Relaxed point defects in PbSnTe2 (P4/mmm)

Each is one defect in a periodic cell, named by the atoms that it adds and removes. Nearby atoms may have rearranged, and its site needn't be the most stable one. Unless it was free, the lattice is the bulk crystal's, which may come from another functional.

Sb in place of one Te atom (Pb12SbSn12Te23, charge +1), relaxed in r2SCAN+rVV10:
48
Lattice="-4.5366 -9.0731 -6.4141 4.5366 -9.0731 6.4141 -9.0731 4.5366 6.4141" pbc="T T T"
Pb -4.535 -9.065 -6.349
Sb -4.579 -9.125 -3.227
Sn -6.816 -6.953 -3.158
Sn -2.44 -11.32 -3.142
Sn -2.344 -6.868 -3.132
Te -2.268 -11.383 -0.052
Te -6.772 -11.308 -0.056
Pb -4.515 -9.058 -0.058
Te -2.266 -6.821 -0.11
Te -2.229 -15.841 -0.008
Pb -0.006 -9.069 0.007
Te -6.784 -6.787 0.008
Pb -9.064 -4.504 -0.01
Pb -4.524 -4.528 0.002
Pb -0.005 -4.526 -0.008
Te -2.25 -2.25 0.029
Te -4.591 -13.682 3.192
Te 0.072 -13.592 3.19
Sn -2.224 -11.277 3.233
Te -9.066 -9.117 3.19
Te -0.02 -9.144 3.193
Te -4.488 -9.025 3.192
Sn -6.746 -6.777 3.216
Te -4.511 -4.58 3.206
Te -9.061 -4.529 3.191
Te 0.004 -4.51 3.192
Sn -6.943 -2.299 3.23
Sn -2.204 -2.197 3.228
Te -9.222 -0.175 3.165
Te -4.484 -0.004 3.187
Sn -6.881 -11.386 3.282
Sn 2.161 -11.4 3.27
Sn -2.353 -6.803 3.308
Te -2.269 -6.856 6.338
Te -6.802 2.238 6.35
Te -6.807 -11.356 6.373
Te -2.236 -11.337 6.367
Pb -4.584 -9.078 6.39
Pb -9.035 -9.025 6.383
Pb 0.036 -9.032 6.412
Te -6.749 -6.738 6.425
Pb -0.021 -4.535 6.434
Te -6.805 -2.277 6.386
Pb -4.528 -0.009 6.411
Pb -4.47 -4.487 6.455
Te -4.457 -4.478 9.616
Sn -2.211 -6.706 9.711
Sn -6.742 -2.206 9.668

Sb in place of one Te atom (Pb24SbSn24Te47, charge -1), relaxed in r2SCAN+rVV10:
96
Lattice="9.0731 0 -12.8282 4.5366 13.6097 -6.4141 9.0731 4.5366 12.8282" pbc="T T T"
Pb 13.612 13.607 -19.162
Sn 11.441 11.441 -16.032
Sb 13.611 13.61 -16.035
Pb 13.608 13.613 -12.908
Te 11.341 6.806 -12.826
Pb 9.076 9.076 -12.825
Pb 13.611 9.072 -12.824
Te 11.341 11.342 -12.823
Sn 6.895 2.165 -9.615
Sn 11.237 2.162 -9.621
Te 9.072 4.539 -9.618
Sn 11.338 6.798 -9.617
Te 9.072 9.077 -9.621
Te 13.606 9.08 -9.62
Sn 11.345 11.342 -9.626
Sn 15.878 11.346 -9.626
Te 9.076 13.613 -9.62
Te 13.607 13.611 -9.619
Te 18.13 13.625 -9.614
Sn 15.874 15.856 -9.628
Pb 4.534 0 -6.411
Te 6.807 2.27 -6.411
Te 11.34 2.27 -6.414
Pb 4.539 4.535 -6.413
Pb 9.075 4.544 -6.401
Pb 13.602 4.536 -6.418
Te 6.805 6.806 -6.412
Te 11.339 6.811 -6.418
Te 15.875 6.802 -6.418
Pb 9.069 9.077 -6.414
Pb 13.614 9.078 -6.403
Te 6.803 11.344 -6.413
Te 11.338 11.341 -6.408
Te 15.881 11.344 -6.41
Pb 9.076 13.611 -6.417
Pb 13.608 13.61 -6.445
Pb 18.154 13.611 -6.406
Te 15.879 15.876 -6.408
Te 20.418 15.878 -6.412
Sn 2.261 2.261 -3.199
Sn 6.819 2.27 -3.212
Te 4.537 4.539 -3.206
Te 9.064 4.532 -3.204
Te 13.628 4.522 -3.213
Sn 6.813 6.809 -3.204
Sn 11.321 6.842 -3.207
Sn 15.877 6.791 -3.203
Te 13.595 9.05 -3.201
Te 4.537 9.076 -3.208
Te 9.098 9.05 -3.211
Te 18.152 9.069 -3.206
Sn 11.335 11.32 -3.209
Sn 20.413 11.346 -3.21
Sn 6.713 11.433 -3.215
Sn 15.903 11.377 -3.207
Te 9.069 13.616 -3.203
Te 13.607 13.61 -3.208
Te 18.127 13.585 -3.202
Sn 15.88 15.857 -3.209
Te 2.268 2.272 -0.004
Te 6.804 2.272 0.003
Pb 4.533 4.534 -0.004
Pb 9.078 4.54 0.012
Pb 13.604 4.538 -0.016
Te 6.806 6.805 -0.005
Te 11.345 6.805 -0.002
Te 15.879 6.805 -0.004
Pb 9.067 9.072 -0.013
Pb 13.616 9.071 0.012
Pb 18.142 9.076 -0.005
Te 6.803 11.341 0.007
Te 11.34 11.34 0
Te 15.876 11.343 0.008
Pb 9.079 13.605 0.017
Pb 13.604 13.608 -0.01
Te 11.338 15.88 -0.002
Te 15.879 15.877 0
Sn 6.8 2.282 3.209
Te 9.078 4.538 3.208
Te 13.614 4.532 3.205
Te 4.557 4.567 3.205
Sn 6.775 6.762 3.208
Sn 11.346 6.818 3.211
Te 9.093 9.097 3.203
Te 13.587 9.097 3.21
Sn 11.364 11.292 3.205
Sn 15.87 11.329 3.206
Te 13.623 13.616 3.205
Sn 11.346 15.885 3.215
Sn 15.865 15.876 3.212
Pb 9.073 4.535 6.444
Te 11.343 6.806 6.408
Pb 9.068 9.068 6.405
Te 11.341 11.337 6.42
Pb 13.609 13.603 6.404
Te 9.075 4.535 9.619

One Te vacancy (Pb16Sn16Te31), relaxed in r2SCAN+rVV10:
63
Lattice="-9.0731 -9.0731 0 9.0731 -9.0731 0 0 27.2194 12.8282" pbc="T T T"
Pb -4.442 -9.166 0.025
Pb 0.006 -9.076 0.026
Pb 4.496 -9.139 0.026
Pb 0.006 -4.535 0.026
Pb 4.496 -4.472 0.026
Pb -4.442 -4.445 0.025
Te 0.079 -9.079 3.206
Te -4.438 -4.52 3.203
Te 0.079 -4.532 3.206
Te 4.615 -4.531 3.199
Te -4.458 -0.007 3.199
Te 0.074 0.015 3.157
Te 4.635 -0.018 3.203
Te 0.074 4.521 3.157
Sn -2.372 -6.806 3.269
Sn 2.21 -6.806 3.341
Sn -6.923 -2.289 3.265
Sn -2.345 -2.265 3.301
Sn 6.728 -2.273 3.301
Sn 2.15 -2.249 3.265
Sn -2.378 2.268 3.27
Sn 2.16 2.268 3.31
Te 2.316 2.268 6.293
Te -2.228 -2.266 6.366
Te 2.289 -2.27 6.362
Pb -0.017 0.008 6.402
Te -6.771 2.268 6.366
Te -2.245 2.268 6.361
Te 6.829 2.268 6.364
Pb -4.559 4.543 6.441
Pb -0.017 4.527 6.402
Pb 4.536 4.569 6.432
Te -2.228 6.801 6.366
Te 2.289 6.805 6.362
Pb -4.537 9.039 6.432
Pb -0.004 9.099 6.426
Pb 4.515 9.066 6.441
Pb -0.004 13.583 6.426
Te 0.069 4.539 9.592
Te -4.473 9.052 9.608
Te 0.055 9.096 9.634
Te 4.597 9.076 9.619
Te -4.473 13.629 9.608
Te 0.055 13.586 9.634
Te 4.597 13.606 9.619
Te 0.069 18.143 9.592
Sn -2.408 6.754 9.716
Sn 2.153 6.803 9.693
Sn -6.912 11.341 9.729
Sn -2.416 11.341 9.672
Sn 6.689 11.341 9.687
Sn -2.408 15.928 9.716
Sn 2.153 15.878 9.693
Sn 1.984 11.341 10.185
Pb 0.221 9.477 12.757
Te -2.284 11.341 12.769
Pb 0.221 13.205 12.757
Te 2.261 15.84 12.778
Te -6.813 15.915 12.778
Te -2.252 15.896 12.795
Te 6.821 15.858 12.795
Te -2.226 20.414 12.778
Te 2.303 20.414 12.754

In in place of one Sn atom (InPb12Sn11Te24, charge +1), relaxed in r2SCAN+rVV10:
48
Lattice="-4.5366 -9.0731 -6.4141 4.5366 -9.0731 6.4141 -9.0731 4.5366 6.4141" pbc="T T T"
Te -4.454 -8.898 -3.182
Sn -6.76 -6.91 -3.175
Sn -2.27 -11.437 -3.143
Te -2.285 -6.759 -0.163
Te -2.289 -15.84 -0.01
Te -6.816 -11.299 0.049
Te -2.289 -11.328 -0.032
Pb -4.525 -9.126 0.02
Pb -0.013 -9.116 0.036
Te -6.82 -6.764 -0.023
Pb -9.075 -4.578 0.007
Pb -4.536 -4.581 -0.002
Te -2.268 -2.23 0.005
Sn -6.835 -11.472 3.147
Sn -2.308 -2.416 3.133
Te -4.598 -13.549 3.199
Te 0.027 -13.55 3.205
Te -9.088 -8.985 3.221
Te -4.547 -9.006 3.205
Te -0.023 -9.005 3.23
Sn -6.789 -6.936 3.221
Te -9.09 -4.466 3.223
Te -4.559 -4.459 3.21
Te -0.058 -4.458 3.193
In -11.242 -2.433 3.222
Te -9.204 -0.033 3.186
Te -4.538 0.093 3.231
Sn -2.262 -11.477 3.277
Sn -2.194 -6.906 3.285
Sn 2.282 -6.936 3.255
Sn -6.769 -2.333 3.266
Te -2.286 -11.317 6.423
Pb -9.064 -9.121 6.416
Pb -4.521 -9.103 6.402
Pb 0.021 -9.116 6.443
Te -6.824 -6.756 6.423
Te -2.288 -6.788 6.358
Pb -4.518 -4.583 6.43
Pb -0.008 -4.589 6.401
Te -6.815 -2.246 6.415
Pb -9.063 -0.061 6.421
Pb -4.534 -0.051 6.447
Te -6.831 2.293 6.391
Pb -9.056 4.508 6.432
Te -6.805 -11.297 6.583
Sn -6.779 -6.919 9.599
Te -4.555 -4.473 9.63
Sn -2.206 -6.912 9.728

In in place of one Sn atom (InPb24Sn23Te48, charge -1), relaxed in r2SCAN+rVV10:
96
Lattice="9.0731 0 -12.8282 4.5366 13.6097 -6.4141 9.0731 4.5366 12.8282" pbc="T T T"
Sn 11.388 11.389 -16.028
Te 13.555 13.554 -16.034
Pb 9.072 4.534 -12.826
Te 11.342 6.805 -12.826
Pb 9.074 9.076 -12.83
Pb 13.609 9.074 -12.828
Te 11.341 11.343 -12.823
Pb 13.611 13.614 -12.82
In 11.34 2.267 -9.62
Te 9.02 4.595 -9.619
Sn 6.847 6.761 -9.616
Sn 11.335 6.82 -9.613
Te 9.076 9.078 -9.62
Te 13.615 9.08 -9.621
Sn 11.332 11.341 -9.623
Sn 15.89 11.327 -9.609
Te 9.086 13.613 -9.621
Te 13.605 13.608 -9.615
Te 18.141 13.62 -9.619
Pb 4.532 0.001 -6.41
Te 6.803 2.272 -6.417
Pb 9.072 4.54 -6.407
Pb 13.609 4.541 -6.409
Te 6.806 6.805 -6.413
Te 11.341 6.808 -6.427
Te 15.877 6.806 -6.415
Pb 9.072 9.075 -6.414
Pb 13.605 9.08 -6.405
Te 6.804 11.343 -6.399
Te 11.339 11.347 -6.414
Te 15.882 11.34 -6.424
Pb 9.072 13.609 -6.419
Pb 13.614 13.611 -6.414
Pb 18.143 13.616 -6.41
Te 15.873 15.879 -6.351
Te 20.416 15.878 -6.413
Te 11.339 2.272 -6.331
Sn 11.331 2.27 -3.262
Sn 6.803 2.271 -3.207
Te 4.541 4.542 -3.21
Te 9.059 4.541 -3.205
Te 13.596 4.547 -3.209
Sn 6.808 6.801 -3.203
Sn 11.369 6.815 -3.19
Sn 15.832 6.826 -3.222
Te 13.627 9.029 -3.211
Te 4.532 9.072 -3.208
Te 9.069 9.075 -3.208
Te 18.151 9.067 -3.206
Sn 6.801 11.326 -3.213
Sn 11.29 11.382 -3.211
Sn 15.91 11.358 -3.192
Sn 20.396 11.353 -3.219
Te 9.126 13.561 -3.207
Te 13.611 13.608 -3.197
Te 18.112 13.57 -3.203
Sn 11.359 15.874 -3.193
Sn 15.863 15.872 -3.24
Sn 2.269 2.264 -3.149
Te 2.269 2.269 -0.079
Te 6.807 2.269 -0.001
Pb 4.534 4.535 -0.005
Pb 9.077 4.54 -0.002
Pb 13.601 4.535 -0.008
Te 6.804 6.806 -0.002
Te 11.342 6.806 -0.029
Te 15.878 6.803 0.006
Pb 9.071 9.072 0.004
Pb 13.604 9.073 -0.008
Te 6.803 11.346 -0.002
Te 11.343 11.345 0.004
Te 15.875 11.34 -0.007
Pb 9.072 13.613 0.002
Pb 13.615 13.612 0.009
Te 11.339 15.881 -0.008
Te 15.88 15.879 0.029
Te 9.075 4.535 3.209
Te 13.611 4.543 3.205
Te 4.589 4.595 3.207
Sn 6.755 6.757 3.204
Sn 11.353 6.807 3.241
Sn 15.854 6.806 3.194
Te 9.109 9.118 3.205
Te 13.611 9.077 3.2
Sn 11.305 11.328 3.192
Te 13.589 13.661 3.21
Sn 11.377 15.855 3.224
Sn 15.845 15.875 3.191
Pb 9.08 4.537 6.421
Te 11.346 6.807 6.353
Pb 9.075 9.069 6.413
Pb 13.604 9.073 6.417
Te 11.337 11.346 6.421
Pb 13.613 13.606 6.404
Te 9.084 4.532 9.622
Pb 9.072 4.535 12.825
